Relaxed crystal structures

YTe (Fm-3m), relaxed in PBEsol:
{"group": "Fm-3m", "cell": {"a": 6.079}, "sites": [["Y", "4a", 0, 0, 0], ["Te", "4b", 0.5, 0.5, 0.5]]}
